Relaxed structures: P-3m1 CaZn2As2(0001) on P63/mmc GaS(0001)

3 cells of CaZn2As2(0001) on 4 of GaS(0001), with [01-10] along [11-20]; the film is strained by +0.0% and +0.0% in the plane and +0.1% along its normal. The learned potential PET-MAD placed the film on the substrate, for up to three pairs of terminations. DFT then relaxed up to 6 Å on each side of the interface, with the rest of the substrate held and the rest of the film rigid, and the same atoms of each slab alone.

The interface (24 As, 12 Ca, 24 Ga, 24 S and 24 Zn atoms), relaxed in r2SCAN+rVV10:
108
Lattice="7.1568 0 0 -3.5784 6.198 0 0 0 64" pbc="T T F"
S 0 2.069 7.681
S 3.578 2.069 7.681
S -1.789 5.168 7.681
S 1.789 5.168 7.681
Ga 1.789 1.036 8.761
Ga 5.368 1.036 8.761
Ga 0 4.135 8.761
Ga 3.578 4.135 8.761
Ga 1.791 1.032 11.207
Ga 5.37 1.032 11.207
Ga 0.002 4.131 11.207
Ga 3.58 4.131 11.207
S 0 2.066 12.283
S 3.578 2.066 12.283
S -1.789 5.165 12.283
S 1.789 5.165 12.283
S 1.789 1.033 15.435
S 5.368 1.033 15.435
S 0 4.132 15.435
S 3.578 4.132 15.435
Ga 0 2.066 16.508
Ga 3.578 2.066 16.508
Ga -1.789 5.165 16.508
Ga 1.789 5.165 16.508
Ga 0 2.066 18.945
Ga 3.578 2.066 18.945
Ga -1.789 5.165 18.945
Ga 1.789 5.165 18.945
S 1.789 1.033 20.019
S 5.368 1.033 20.019
S 0 4.132 20.019
S 3.578 4.132 20.019
S 0 2.066 23.17
S 3.578 2.066 23.17
S -1.789 5.165 23.17
S 1.789 5.165 23.17
Ga 1.787 1.037 24.24
Ga 5.375 1.032 24.243
Ga -0.002 4.13 24.243
Ga 3.577 4.132 24.233
Ga 1.796 1.042 26.675
Ga 5.385 1.022 26.681
Ga -0.006 4.139 26.68
Ga 3.574 4.131 26.66
S 3.601 2.062 27.731
S -1.805 5.177 27.737
S 0.011 2.077 27.776
S 1.785 5.153 27.753
Zn 0.217 2.295 30.748
Zn 3.799 0.238 30.878
Zn 3.804 4.367 30.881
As 6.188 0.239 31.257
As 2.593 2.305 31.263
As -0.96 4.358 31.261
Ca 1.409 0.247 33.176
Ca 5.007 2.301 33.176
Ca 1.409 4.358 33.182
As 3.801 0.237 34.973
As 0.223 2.301 34.982
As 3.802 4.368 34.973
Zn 6.187 0.236 35.742
Zn 2.609 2.302 35.742
Zn -0.969 4.368 35.742
Zn 3.802 0.236 37.558
Zn 0.223 2.302 37.558
Zn 3.802 4.368 37.558
As 6.187 0.236 38.331
As 2.609 2.302 38.331
As -0.969 4.368 38.331
Ca 1.416 0.236 40.136
Ca 4.995 2.302 40.136
Ca 1.416 4.368 40.136
As 3.802 0.236 41.94
As 0.223 2.302 41.94
As 3.802 4.368 41.94
Zn 6.187 0.236 42.713
Zn 2.609 2.302 42.713
Zn -0.969 4.368 42.713
Zn 3.802 0.236 44.529
Zn 0.223 2.302 44.529
Zn 3.802 4.368 44.529
As 6.187 0.236 45.303
As 2.609 2.302 45.303
As -0.969 4.368 45.303
Ca 1.416 0.236 47.107
Ca 4.995 2.302 47.107
Ca 1.416 4.368 47.107
As 3.802 0.236 48.911
As 0.223 2.302 48.911
As 3.802 4.368 48.911
Zn 6.187 0.236 49.684
Zn 2.609 2.302 49.684
Zn -0.969 4.368 49.684
Zn 3.802 0.236 51.501
Zn 0.223 2.302 51.501
Zn 3.802 4.368 51.501
As 6.187 0.238 52.267
As 2.609 2.304 52.267
As -0.97 4.37 52.267
Ca 1.418 0.242 54.069
Ca 4.996 2.308 54.069
Ca 1.418 4.374 54.069
As 3.798 0.237 56.009
As 0.22 2.303 56.009
As 3.798 4.369 56.009
Zn 6.185 0.238 56.384
Zn 2.606 2.304 56.384
Zn -0.972 4.37 56.384

The strained slab of P-3m1 CaZn2As2(0001) alone (24 As, 12 Ca and 24 Zn atoms), relaxed in r2SCAN+rVV10:
60
Lattice="7.1568 0 0 -3.5784 6.198 0 0 0 40.32" pbc="T T F"
Zn 3.812 0.245 7.401
Zn 0.233 2.311 7.397
Zn 3.811 4.377 7.4
As 6.197 0.246 7.769
As 2.619 2.31 7.768
As -0.962 4.377 7.772
Ca 1.424 0.245 9.713
Ca 5.004 2.312 9.716
Ca 1.424 4.377 9.714
As 3.812 0.244 11.515
As 0.234 2.311 11.514
As 3.812 4.376 11.515
Zn 6.198 0.245 12.28
Zn 2.62 2.311 12.28
Zn -0.959 4.377 12.28
Zn 3.812 0.245 14.097
Zn 0.234 2.311 14.097
Zn 3.813 4.377 14.097
As 6.198 0.245 14.87
As 2.62 2.311 14.87
As -0.959 4.377 14.87
Ca 1.427 0.245 16.674
Ca 5.005 2.311 16.674
Ca 1.427 4.377 16.674
As 3.812 0.245 18.479
As 0.234 2.311 18.479
As 3.813 4.377 18.479
Zn 6.198 0.245 19.252
Zn 2.62 2.311 19.252
Zn -0.959 4.377 19.252
Zn 3.812 0.245 21.068
Zn 0.234 2.311 21.068
Zn 3.813 4.377 21.068
As 6.198 0.245 21.841
As 2.62 2.311 21.841
As -0.959 4.377 21.841
Ca 1.427 0.245 23.645
Ca 5.005 2.311 23.645
Ca 1.427 4.377 23.645
As 3.812 0.245 25.45
As 0.234 2.311 25.45
As 3.813 4.377 25.45
Zn 6.198 0.245 26.223
Zn 2.62 2.311 26.223
Zn -0.959 4.377 26.223
Zn 3.812 0.245 28.039
Zn 0.234 2.311 28.039
Zn 3.813 4.377 28.039
As 6.198 0.247 28.806
As 2.62 2.313 28.806
As -0.959 4.379 28.806
Ca 1.429 0.251 30.608
Ca 5.007 2.317 30.608
Ca 1.429 4.383 30.608
As 3.809 0.246 32.548
As 0.231 2.312 32.548
As 3.809 4.378 32.548
Zn 6.196 0.247 32.922
Zn 2.617 2.313 32.922
Zn -0.961 4.379 32.922
